Triclinic MgBi2F12 from first principles

The starting structure is a guess, made by putting other elements into another crystal's structure, and relaxing or resizing it with learned potentials.

Method
Structure relaxed by HSE06+D3 in the program VASP. Relaxed separately: r2SCAN+D3(BJ) (our DFT code) and the machine-learned potential PET-MAD-S 1.6+D3(BJ).

Computing times, on virtual CPUs of a shared AMD EPYC server
Method | k-points | One run
HSE06+D3 (VASP) | 3×3×2 | not given
r2SCAN+D3(BJ) (our DFT code) | 6×5×3 | 81 s on 1 CPU
r2SCAN+D4 (our DFT code) | 6×5×3 | 2.2 min on 2 CPUs
HSE12s (our DFT code) | 3×3×2 | 89 s on 1 CPU
PET-MAD-S 1.6+D3(BJ) | n/a | under 1 s on 1 CPU
One run is the wall time to compute the 15-atom cell from scratch, at fixed geometry with those k-points, plus any analysis of its bands, orbitals and charges, which differs between methods. Semilocal runs correct the energies, forces and stresses of HSE06+D3 (VASP) for a coarse k-mesh, and a single run's time leaves them out.

Spin-orbit coupling is left out of the properties listed below, though the crystal holds Bi. HSE06+D3 (VASP): In tests on layered crystals, this functional mostly had a layer's own lattice within 1%, but put the layers 2 to 3% too far apart. The HSE06+D3 k-mesh is coarse, which can put its gap about 0.05 eV off.

Properties
Property | HSE06+D3 | r2SCAN+D3(BJ) | PET-MAD-S 1.6+D3(BJ)
Band gap (eV) | 4.78 | 3.20 | n/a
Formation energy (eV/atom) | n/a | −2.369 | −2.385
Volume per atom (Å³) | 14.49 | 13.51 | 13.52
Bulk modulus (GPa) | n/a | n/a | 25
Harmonic-mean electron mass (m_e) | n/a | 0.956 | n/a

In HSE06+D3 the gap is direct; the valence edge is mainly F p; the conduction edge is mainly F p and Bi s.

Stability
At 0 K, rVV10 in our DFT code finds no imaginary vibration at the zone centre.

Structure
The crystal is triclinic (P-1). Its primitive cell in fractional coordinates:
a, b, c = 5.164, 5.499, 9.024 Å; α, β, γ = 73.93°, 89.04°, 62.9°
F 0.0227 0.7389 0.8776
F 0.9773 0.2611 0.1224
F 0.0368 0.2627 0.4393
F 0.9632 0.7373 0.5607
F 0.0825 0.2533 0.8199
F 0.9175 0.7467 0.1801
F 0.4299 0.755 0.0667
F 0.5701 0.245 0.9333
F 0.4557 0.7499 0.3704
F 0.5443 0.2501 0.6296
F 0.4628 0.7547 0.7117
F 0.5372 0.2453 0.2883
Mg 0 0 0
Bi 0.2729 0.5104 0.7369
Bi 0.7271 0.4896 0.2631